Relaxed structures from a DFT study of Ru(EtCp)(dmpd) adsorbed on Ru(0001) precovered with 7.5 O per nm²

They can include metastable forms and reference structures, such as a clean host or a free molecule. Learned potentials proposed many of the starting structures, and made any amorphous part.

A slab (C14H20O12Ru101), relaxed in rev-vdW-DF2 with the first 50 atoms held:
147
Lattice="13.5531 0 0 -6.7765 11.7373 0 0 0 27.5" pbc="T T F"
Ru 0 1.565 6
Ru 2.711 1.565 6
Ru 5.421 1.565 6
Ru 8.132 1.565 6
Ru 10.842 1.565 6
Ru -1.355 3.912 6
Ru 1.355 3.912 6
Ru 4.066 3.912 6
Ru 6.777 3.912 6
Ru 9.487 3.912 6
Ru -2.711 6.26 6
Ru 0 6.26 6
Ru 2.711 6.26 6
Ru 5.421 6.26 6
Ru 8.132 6.26 6
Ru -4.066 8.607 6
Ru -1.355 8.607 6
Ru 1.355 8.607 6
Ru 4.066 8.607 6
Ru 6.776 8.607 6
Ru -5.421 10.955 6
Ru -2.711 10.955 6
Ru 0 10.955 6
Ru 2.711 10.955 6
Ru 5.421 10.955 6
Ru 1.355 0.782 8.138
Ru 4.066 0.782 8.138
Ru 6.777 0.782 8.138
Ru 9.487 0.782 8.138
Ru 12.198 0.782 8.138
Ru 0 3.13 8.138
Ru 2.711 3.13 8.138
Ru 5.421 3.13 8.138
Ru 8.132 3.13 8.138
Ru 10.843 3.13 8.138
Ru -1.355 5.477 8.138
Ru 1.355 5.477 8.138
Ru 4.066 5.477 8.138
Ru 6.777 5.477 8.138
Ru 9.487 5.477 8.138
Ru -2.711 7.825 8.138
Ru 0 7.825 8.138
Ru 2.711 7.825 8.138
Ru 5.421 7.825 8.138
Ru 8.132 7.825 8.138
Ru -4.066 10.172 8.138
Ru -1.355 10.172 8.138
Ru 1.355 10.172 8.138
Ru 4.066 10.172 8.138
Ru 6.777 10.172 8.138
Ru 0.016 1.558 10.304
Ru 2.709 1.573 10.256
Ru 5.419 1.551 10.279
Ru 8.143 1.579 10.272
Ru 10.84 1.563 10.289
Ru -1.352 3.903 10.277
Ru 1.367 3.916 10.262
Ru 4.053 3.895 10.299
Ru 6.792 3.91 10.276
Ru 9.484 3.903 10.252
Ru 2.698 6.25 10.299
Ru 8.124 6.247 10.287
Ru -2.71 6.28 10.294
Ru 0.016 6.265 10.255
Ru 5.434 6.266 10.257
Ru -4.057 8.599 10.253
Ru -1.344 8.597 10.254
Ru 1.343 8.598 10.3
Ru 4.082 8.613 10.259
Ru 6.767 8.597 10.297
Ru -2.717 10.948 10.315
Ru -5.42 10.959 10.256
Ru -0.01 10.956 10.286
Ru 2.72 10.953 10.256
Ru 5.409 10.957 10.292
Ru 4.152 0.745 12.401
Ru 6.692 0.734 12.403
Ru 1.339 0.751 12.411
Ru 9.489 0.77 12.408
Ru 12.194 0.829 12.403
Ru -0.061 3.088 12.391
Ru 5.393 3.114 12.364
Ru 10.915 3.143 12.366
Ru 2.759 3.157 12.442
Ru 4.021 5.445 12.379
Ru -1.378 5.485 12.362
Ru 6.773 5.517 12.445
Ru 9.527 5.491 12.372
Ru -2.764 7.805 12.428
Ru 0.06 7.836 12.446
Ru 2.659 7.794 12.382
Ru 5.459 7.838 12.445
Ru 8.116 7.768 12.383
Ru -4.091 10.145 12.435
Ru 1.318 10.146 12.369
Ru 4.098 10.174 12.422
Ru 6.73 10.168 12.369
Ru -1.346 10.263 12.396
Ru 8.147 3.134 12.481
Ru 1.396 5.507 12.465
O 2.807 1.528 13.614
O 8.069 1.483 13.627
O 1.294 3.863 13.622
O 6.691 3.909 13.635
O 5.348 6.241 13.649
O 4.016 8.572 13.624
O -1.343 8.703 13.594
O 2.681 10.913 13.624
O 9.655 3.979 13.658
O -0.072 6.224 13.654
O -4.144 8.527 13.683
O -5.506 10.926 13.652
H 11.015 0.549 14.682
H 5.969 9.755 14.741
H -1.511 3.08 14.887
C 12.044 0.804 14.959
C -1.032 2.157 15.212
C 6.138 11.637 15.695
C 5.989 10.15 15.778
C 0.164 2.072 15.995
H 9.456 3.558 16.129
H -5.482 9.592 16.056
H 8.652 1.975 16.244
H 4.993 9.894 16.178
C 0.385 0.691 16.288
H 0.811 2.901 16.263
C 7.096 9.434 16.542
H 6.904 8.352 16.561
C 9.074 2.804 16.831
H 1.213 0.305 16.876
Ru 11.974 1.369 17.152
H 8.251 3.273 17.397
H -2.234 4.122 17.501
H 7.17 9.783 17.583
C 10.151 2.351 17.786
H 9.265 0.395 17.87
C 11.265 3.197 18.084
C 10.107 0.988 18.241
H 3.557 10.082 18.186
C 11.174 0.245 18.835
H 5.215 9.984 18.845
C 4.244 10.488 18.943
H -1.884 3.293 19.09
C 12.406 0.894 19.201
H 13.243 0.217 19.402
H 12.416 1.778 19.838
H 3.842 10.227 19.936

A slab (C14H20O12Ru101), relaxed in rev-vdW-DF2 with the first 50 atoms held:
147
Lattice="13.5531 0 0 -6.7765 11.7373 0 0 0 27.5" pbc="T T F"
Ru 0 1.565 6
Ru 2.711 1.565 6
Ru 5.421 1.565 6
Ru 8.132 1.565 6
Ru 10.842 1.565 6
Ru -1.355 3.912 6
Ru 1.355 3.912 6
Ru 4.066 3.912 6
Ru 6.777 3.912 6
Ru 9.487 3.912 6
Ru -2.711 6.26 6
Ru 0 6.26 6
Ru 2.711 6.26 6
Ru 5.421 6.26 6
Ru 8.132 6.26 6
Ru -4.066 8.607 6
Ru -1.355 8.607 6
Ru 1.355 8.607 6
Ru 4.066 8.607 6
Ru 6.776 8.607 6
Ru -5.421 10.955 6
Ru -2.711 10.955 6
Ru 0 10.955 6
Ru 2.711 10.955 6
Ru 5.421 10.955 6
Ru 1.355 0.782 8.138
Ru 4.066 0.782 8.138
Ru 6.777 0.782 8.138
Ru 9.487 0.782 8.138
Ru 12.198 0.782 8.138
Ru 0 3.13 8.138
Ru 2.711 3.13 8.138
Ru 5.421 3.13 8.138
Ru 8.132 3.13 8.138
Ru 10.843 3.13 8.138
Ru -1.355 5.477 8.138
Ru 1.355 5.477 8.138
Ru 4.066 5.477 8.138
Ru 6.777 5.477 8.138
Ru 9.487 5.477 8.138
Ru -2.711 7.825 8.138
Ru 0 7.825 8.138
Ru 2.711 7.825 8.138
Ru 5.421 7.825 8.138
Ru 8.132 7.825 8.138
Ru -4.066 10.172 8.138
Ru -1.355 10.172 8.138
Ru 1.355 10.172 8.138
Ru 4.066 10.172 8.138
Ru 6.777 10.172 8.138
Ru -2.707 6.243 10.228
Ru 0.02 10.963 10.243
Ru 0.004 1.572 10.278
Ru 2.705 1.578 10.298
Ru 5.434 1.562 10.255
Ru 8.115 1.555 10.27
Ru 10.848 1.56 10.265
Ru -1.338 3.908 10.281
Ru 1.36 3.913 10.253
Ru 4.079 3.913 10.264
Ru 6.762 3.905 10.28
Ru 9.49 3.931 10.276
Ru 0.008 6.242 10.302
Ru 5.416 6.246 10.297
Ru 2.718 6.263 10.267
Ru 8.149 6.253 10.255
Ru -4.074 8.598 10.312
Ru -1.359 8.607 10.287
Ru 1.367 8.617 10.261
Ru 4.05 8.609 10.294
Ru 6.785 8.629 10.275
Ru -2.711 10.945 10.291
Ru 2.705 10.944 10.303
Ru 5.431 10.944 10.265
Ru -5.438 10.956 10.258
Ru 8.154 3.121 12.336
Ru 1.401 0.774 12.368
Ru 4.043 0.808 12.369
Ru 6.778 0.781 12.402
Ru 9.472 0.796 12.355
Ru 12.191 0.857 12.366
Ru -0.042 3.081 12.385
Ru 10.858 3.106 12.358
Ru 5.448 3.155 12.437
Ru 6.767 5.432 12.367
Ru -1.355 5.502 12.356
Ru 9.491 5.481 12.396
Ru 0.014 7.79 12.373
Ru 5.381 7.807 12.374
Ru 8.086 7.801 12.441
Ru 2.756 7.852 12.447
Ru -1.439 10.12 12.442
Ru 1.388 10.171 12.432
Ru 4.018 10.175 12.38
Ru 2.667 3.082 12.46
Ru 1.282 5.457 12.461
Ru 4.128 5.502 12.456
Ru -2.68 7.907 12.459
Ru -3.97 10.137 12.462
Ru 6.789 10.164 12.489
O 5.394 1.549 13.636
O 2.726 6.273 13.645
O -0.001 10.945 13.627
O 5.312 11.053 13.606
O 1.235 3.838 13.683
O 4.09 3.917 13.664
O -2.646 6.248 13.657
O 8.079 6.161 13.662
O 6.687 8.531 13.68
O 1.323 8.572 13.653
O -5.321 11.032 13.667
O -2.698 9.38 13.846
C 9.27 2.488 14.271
H 8.268 3.059 14.268
C 9.334 1.081 14.735
C 10.521 3.143 14.712
H 8.49 0.391 14.783
H 10.668 4.223 14.761
H -0.166 2.087 15.262
C 10.562 0.954 15.499
C 11.29 2.18 15.47
H -0.682 4.529 15.544
H 10.919 0.025 15.939
C -0.896 2.41 16.032
H 8.249 5.733 15.97
H 6.812 3.824 16.054
C -0.606 3.86 16.415
Ru 9.286 2.429 16.496
H 0.417 3.957 16.803
H -0.744 1.733 16.888
C 7.35 3.374 16.897
C 8.609 5.588 16.999
H 9.666 5.886 17.045
H -1.309 4.218 17.183
H 6.733 2.707 17.494
C 8.39 4.169 17.463
H 8.033 6.274 17.642
H 8.988 0.187 18.178
C 8.632 1.222 18.15
H 7.561 1.31 18.326
C 9.368 3.596 18.344
C 9.56 2.205 18.627
H 10.186 4.26 18.64
H 11.179 0.81 18.919
H 11.654 2.519 19.139
C 10.847 1.789 19.292
H 10.684 1.684 20.378

A slab (C14H20O12Ru101), relaxed in rev-vdW-DF2 with the first 50 atoms held:
147
Lattice="13.5531 0 0 -6.7765 11.7373 0 0 0 27.5" pbc="T T F"
Ru 0 1.565 6
Ru 2.711 1.565 6
Ru 5.421 1.565 6
Ru 8.132 1.565 6
Ru 10.842 1.565 6
Ru -1.355 3.912 6
Ru 1.355 3.912 6
Ru 4.066 3.912 6
Ru 6.777 3.912 6
Ru 9.487 3.912 6
Ru -2.711 6.26 6
Ru 0 6.26 6
Ru 2.711 6.26 6
Ru 5.421 6.26 6
Ru 8.132 6.26 6
Ru -4.066 8.607 6
Ru -1.355 8.607 6
Ru 1.355 8.607 6
Ru 4.066 8.607 6
Ru 6.776 8.607 6
Ru -5.421 10.955 6
Ru -2.711 10.955 6
Ru 0 10.955 6
Ru 2.711 10.955 6
Ru 5.421 10.955 6
Ru 1.355 0.782 8.138
Ru 4.066 0.782 8.138
Ru 6.777 0.782 8.138
Ru 9.487 0.782 8.138
Ru 12.198 0.782 8.138
Ru 0 3.13 8.138
Ru 2.711 3.13 8.138
Ru 5.421 3.13 8.138
Ru 8.132 3.13 8.138
Ru 10.843 3.13 8.138
Ru -1.355 5.477 8.138
Ru 1.355 5.477 8.138
Ru 4.066 5.477 8.138
Ru 6.777 5.477 8.138
Ru 9.487 5.477 8.138
Ru -2.711 7.825 8.138
Ru 0 7.825 8.138
Ru 2.711 7.825 8.138
Ru 5.421 7.825 8.138
Ru 8.132 7.825 8.138
Ru -4.066 10.172 8.138
Ru -1.355 10.172 8.138
Ru 1.355 10.172 8.138
Ru 4.066 10.172 8.138
Ru 6.777 10.172 8.138
Ru 0.013 1.56 10.303
Ru 2.709 1.573 10.255
Ru 5.423 1.554 10.287
Ru 8.143 1.57 10.258
Ru 10.836 1.553 10.275
Ru -1.341 3.921 10.286
Ru 1.362 3.909 10.26
Ru 4.056 3.902 10.3
Ru 6.792 3.917 10.261
Ru 9.477 3.898 10.283
Ru 8.12 6.242 10.289
Ru -2.701 6.269 10.273
Ru 0.011 6.26 10.257
Ru 2.701 6.251 10.296
Ru 5.437 6.263 10.261
Ru -4.053 8.596 10.273
Ru -1.356 8.592 10.277
Ru 1.343 8.597 10.298
Ru 4.079 8.611 10.259
Ru 6.76 8.601 10.294
Ru -5.42 10.961 10.257
Ru -2.714 10.95 10.308
Ru -0.009 10.953 10.285
Ru 2.72 10.958 10.257
Ru 5.409 10.958 10.292
Ru 10.877 3.122 12.315
Ru 4.152 0.746 12.399
Ru 6.689 0.73 12.4
Ru 1.339 0.764 12.409
Ru 9.494 0.8 12.403
Ru 12.187 0.82 12.402
Ru -0.049 3.098 12.389
Ru 5.382 3.111 12.372
Ru 2.767 3.155 12.441
Ru 8.159 3.155 12.445
Ru -1.383 5.444 12.434
Ru 4.015 5.446 12.379
Ru 9.47 5.427 12.372
Ru 2.661 7.793 12.381
Ru 5.456 7.846 12.444
Ru 8.08 7.794 12.381
Ru -4.083 10.143 12.426
Ru 1.313 10.143 12.365
Ru 4.098 10.167 12.42
Ru 6.731 10.172 12.368
Ru -1.342 10.259 12.402
Ru 1.393 5.504 12.451
Ru 6.823 5.492 12.455
Ru -2.754 7.821 12.503
Ru 0.067 7.846 12.451
O 2.808 1.526 13.616
O 8.072 1.532 13.609
O 1.307 3.867 13.624
O 6.723 3.88 13.638
O 5.366 6.224 13.62
O 4.011 8.565 13.632
O -1.29 8.743 13.639
O -5.495 10.941 13.638
O 2.669 10.925 13.604
O -2.793 6.126 13.682
O 0.014 6.252 13.67
O -4.196 8.574 13.681
H 10.873 0.439 14.662
H 11.573 3.085 14.751
H 6.059 9.864 14.775
C 11.88 0.818 14.86
C 12.18 2.235 15.076
C 12.832 0.057 15.662
C -0.179 2.326 15.842
C 6.07 10.299 15.796
H 8.47 0.816 15.944
H -5.349 9.988 16.047
H 0.347 3.245 16.084
C 0.213 0.994 16.209
H 5.118 9.96 16.239
H 9.324 2.896 16.62
H 7.198 8.634 16.596
C 7.263 9.73 16.553
H 2.219 11.022 16.697
H 1.102 0.741 16.782
C 8.681 0.319 16.901
Ru 11.756 1.416 17.051
H 7.731 0.281 17.462
C 9.888 2.483 17.463
H 7.308 10.108 17.585
C 9.699 1.091 17.704
H 10.059 3.198 18.264
C 10.577 0.342 18.558
H 3.626 10.999 18.59
C 12.216 2.165 19.004
C 11.807 0.793 19.131
H -0.282 2.358 19.227
H 11.563 2.984 19.302
H 5.771 10.497 19.362
H 0.221 0.039 19.596
C 5.943 11.508 19.755
H 5.774 11.482 20.844

A slab (C14H20O12Ru101), relaxed in rev-vdW-DF2 with the first 50 atoms held:
147
Lattice="13.5531 0 0 -6.7765 11.7373 0 0 0 27.5" pbc="T T F"
Ru 0 1.565 6
Ru 2.711 1.565 6
Ru 5.421 1.565 6
Ru 8.132 1.565 6
Ru 10.842 1.565 6
Ru -1.355 3.912 6
Ru 1.355 3.912 6
Ru 4.066 3.912 6
Ru 6.777 3.912 6
Ru 9.487 3.912 6
Ru -2.711 6.26 6
Ru 0 6.26 6
Ru 2.711 6.26 6
Ru 5.421 6.26 6
Ru 8.132 6.26 6
Ru -4.066 8.607 6
Ru -1.355 8.607 6
Ru 1.355 8.607 6
Ru 4.066 8.607 6
Ru 6.776 8.607 6
Ru -5.421 10.955 6
Ru -2.711 10.955 6
Ru 0 10.955 6
Ru 2.711 10.955 6
Ru 5.421 10.955 6
Ru 1.355 0.782 8.138
Ru 4.066 0.782 8.138
Ru 6.777 0.782 8.138
Ru 9.487 0.782 8.138
Ru 12.198 0.782 8.138
Ru 0 3.13 8.138
Ru 2.711 3.13 8.138
Ru 5.421 3.13 8.138
Ru 8.132 3.13 8.138
Ru 10.843 3.13 8.138
Ru -1.355 5.477 8.138
Ru 1.355 5.477 8.138
Ru 4.066 5.477 8.138
Ru 6.777 5.477 8.138
Ru 9.487 5.477 8.138
Ru -2.711 7.825 8.138
Ru 0 7.825 8.138
Ru 2.711 7.825 8.138
Ru 5.421 7.825 8.138
Ru 8.132 7.825 8.138
Ru -4.066 10.172 8.138
Ru -1.355 10.172 8.138
Ru 1.355 10.172 8.138
Ru 4.066 10.172 8.138
Ru 6.777 10.172 8.138
Ru -5.419 10.957 10.248
Ru 0.008 1.551 10.291
Ru 2.711 1.573 10.256
Ru 5.418 1.551 10.279
Ru 8.144 1.576 10.279
Ru 10.841 1.564 10.29
Ru -1.36 3.902 10.274
Ru 1.371 3.919 10.257
Ru 4.051 3.895 10.3
Ru 6.79 3.91 10.275
Ru 9.484 3.902 10.258
Ru 2.698 6.249 10.301
Ru 8.124 6.248 10.287
Ru -2.711 6.281 10.292
Ru 0.017 6.264 10.253
Ru 5.433 6.267 10.259
Ru -4.056 8.598 10.251
Ru -1.343 8.596 10.254
Ru 1.345 8.594 10.299
Ru 4.082 8.614 10.264
Ru 6.765 8.593 10.295
Ru -2.717 10.947 10.315
Ru -0.014 10.957 10.283
Ru 2.723 10.958 10.259
Ru 5.405 10.963 10.289
Ru 1.341 0.747 12.4
Ru 4.153 0.742 12.402
Ru 6.693 0.736 12.403
Ru 9.498 0.774 12.419
Ru -0.04 3.1 12.357
Ru 5.392 3.114 12.364
Ru 10.923 3.136 12.381
Ru 2.757 3.159 12.448
Ru 4.02 5.444 12.382
Ru -1.375 5.488 12.355
Ru 6.772 5.516 12.444
Ru 9.526 5.497 12.37
Ru -2.763 7.804 12.427
Ru 0.063 7.833 12.446
Ru 2.664 7.796 12.384
Ru 8.116 7.768 12.382
Ru -4.093 10.145 12.433
Ru 1.306 10.141 12.359
Ru 4.104 10.176 12.428
Ru 6.733 10.166 12.351
Ru -1.347 10.263 12.397
Ru 12.196 0.84 12.451
Ru 8.14 3.134 12.477
Ru 1.398 5.499 12.474
Ru 5.464 7.844 12.455
O 2.806 1.525 13.618
O 8.071 1.484 13.63
O 1.286 3.847 13.64
O 6.689 3.91 13.637
O 9.636 3.983 13.644
O 5.347 6.24 13.65
O 4.024 8.579 13.634
O -1.341 8.701 13.595
O 2.656 10.903 13.598
O -0.071 6.224 13.659
O -4.142 8.527 13.683
O -5.514 10.919 13.654
H -1.304 3.202 14.476
C 12.395 0.614 14.743
H -0.495 1.544 14.749
H 6.231 11.447 14.781
C -1.403 3.498 15.533
H 2.174 0.221 15.638
C 11.322 0.551 15.725
H -1.032 4.511 15.715
H 3.177 10.625 15.705
H 4.861 10.16 15.988
H -4.567 9.543 16.142
C 4.106 10.926 16.21
C 10.646 1.672 16.296
C 11.034 3.048 16.291
H 7.317 10.1 16.328
H 2.003 2.853 16.631
Ru -0.727 1.831 16.701
H 9.507 4.479 16.666
C -5.22 10.194 16.741
C -4.726 11.637 16.684
H 9.868 1.414 17.022
H -3.714 11.698 17.128
C 10.323 3.99 17.224
C 1.309 2.33 17.286
H 3.92 10.941 17.294
C 1.195 0.894 17.407
H -2.554 4.782 17.575
H -5.234 9.81 17.773
H 9.887 3.476 18.093
C 0.375 2.928 18.195
C 0.179 0.623 18.371
H 0.228 3.994 18.351
H 6.614 11.372 18.668
C -0.345 1.868 18.846
H -1.123 1.993 19.596

A slab (C14H20O12Ru101), relaxed in rev-vdW-DF2 with the first 50 atoms held:
147
Lattice="13.5531 0 0 -6.7765 11.7373 0 0 0 27.5" pbc="T T F"
Ru 0 1.565 6
Ru 2.711 1.565 6
Ru 5.421 1.565 6
Ru 8.132 1.565 6
Ru 10.842 1.565 6
Ru -1.355 3.912 6
Ru 1.355 3.912 6
Ru 4.066 3.912 6
Ru 6.777 3.912 6
Ru 9.487 3.912 6
Ru -2.711 6.26 6
Ru 0 6.26 6
Ru 2.711 6.26 6
Ru 5.421 6.26 6
Ru 8.132 6.26 6
Ru -4.066 8.607 6
Ru -1.355 8.607 6
Ru 1.355 8.607 6
Ru 4.066 8.607 6
Ru 6.776 8.607 6
Ru -5.421 10.955 6
Ru -2.711 10.955 6
Ru 0 10.955 6
Ru 2.711 10.955 6
Ru 5.421 10.955 6
Ru 1.355 0.782 8.138
Ru 4.066 0.782 8.138
Ru 6.777 0.782 8.138
Ru 9.487 0.782 8.138
Ru 12.198 0.782 8.138
Ru 0 3.13 8.138
Ru 2.711 3.13 8.138
Ru 5.421 3.13 8.138
Ru 8.132 3.13 8.138
Ru 10.843 3.13 8.138
Ru -1.355 5.477 8.138
Ru 1.355 5.477 8.138
Ru 4.066 5.477 8.138
Ru 6.777 5.477 8.138
Ru 9.487 5.477 8.138
Ru -2.711 7.825 8.138
Ru 0 7.825 8.138
Ru 2.711 7.825 8.138
Ru 5.421 7.825 8.138
Ru 8.132 7.825 8.138
Ru -4.066 10.172 8.138
Ru -1.355 10.172 8.138
Ru 1.355 10.172 8.138
Ru 4.066 10.172 8.138
Ru 6.777 10.172 8.138
Ru 1.372 3.92 10.249
Ru 5.416 1.549 10.279
Ru 0.019 1.56 10.294
Ru 2.707 1.574 10.255
Ru 8.149 1.579 10.275
Ru 10.833 1.566 10.285
Ru -1.356 3.903 10.289
Ru 4.053 3.896 10.298
Ru 6.79 3.908 10.276
Ru 9.48 3.906 10.25
Ru 2.696 6.249 10.298
Ru 8.126 6.246 10.287
Ru -2.709 6.277 10.3
Ru 0.016 6.26 10.258
Ru 5.434 6.268 10.259
Ru -4.058 8.6 10.255
Ru -1.345 8.596 10.254
Ru 1.345 8.597 10.301
Ru 4.081 8.614 10.261
Ru 6.767 8.599 10.3
Ru -2.72 10.946 10.315
Ru 5.41 10.948 10.28
Ru -5.419 10.958 10.258
Ru -0.009 10.955 10.285
Ru 2.72 10.955 10.264
Ru 12.191 0.838 12.332
Ru 4.152 0.739 12.4
Ru 6.692 0.733 12.401
Ru 1.325 0.753 12.421
Ru 9.507 0.77 12.432
Ru -0.075 3.067 12.397
Ru 5.389 3.112 12.364
Ru 10.939 3.114 12.402
Ru 2.753 3.158 12.438
Ru 4.017 5.443 12.379
Ru -1.379 5.48 12.37
Ru 6.775 5.513 12.44
Ru 9.527 5.489 12.374
Ru -2.761 7.805 12.428
Ru 0.059 7.835 12.441
Ru 2.663 7.793 12.381
Ru 8.114 7.764 12.384
Ru -4.102 10.148 12.443
Ru 1.316 10.144 12.371
Ru 4.109 10.184 12.441
Ru 6.715 10.171 12.379
Ru -1.346 10.26 12.395
Ru 8.142 3.13 12.475
Ru 1.396 5.497 12.465
Ru 5.463 7.843 12.45
O 2.809 1.526 13.607
O 8.066 1.481 13.623
O 1.271 3.844 13.619
O 6.688 3.908 13.633
O 9.652 3.972 13.641
O 5.353 6.238 13.647
O 4.021 8.575 13.624
O -1.341 8.701 13.596
O 2.673 10.905 13.625
O -0.065 6.226 13.654
O -4.145 8.526 13.677
O -5.54 10.925 13.663
H 1.377 8.45 15.206
H 2.286 2.497 15.675
H 4.751 6.929 15.803
H 5.032 5.093 15.873
H 1.101 5.397 16.028
C 2.179 5.574 16.079
C 2.574 6.949 16.164
C 1.48 7.987 16.204
C 2.985 4.416 16.342
C 3.929 7.34 16.387
C 4.394 4.509 16.535
H 0.503 7.564 16.474
C 2.275 3.108 16.591
H 4.076 8.387 16.666
H 1.227 3.256 16.891
H 4.881 3.615 16.936
H 1.735 8.798 16.902
H 2.792 2.532 17.373
Ru 3.374 5.891 17.904
H 0.369 7.332 19.121
H 0.083 5.592 19.226
H 2.942 8.263 19.564
C 2.078 6.189 19.691
C 0.6 6.433 19.714
C 4.389 6.546 19.748
C 3.109 7.191 19.652
C 2.735 4.921 19.817
C 4.148 5.137 19.834
H 5.36 7.034 19.758
H 2.236 3.954 19.859
H 4.912 4.367 19.899
C 0.072 6.608 21.145
H -1.013 6.787 21.143
H 0.558 7.46 21.642
H 0.269 5.711 21.75
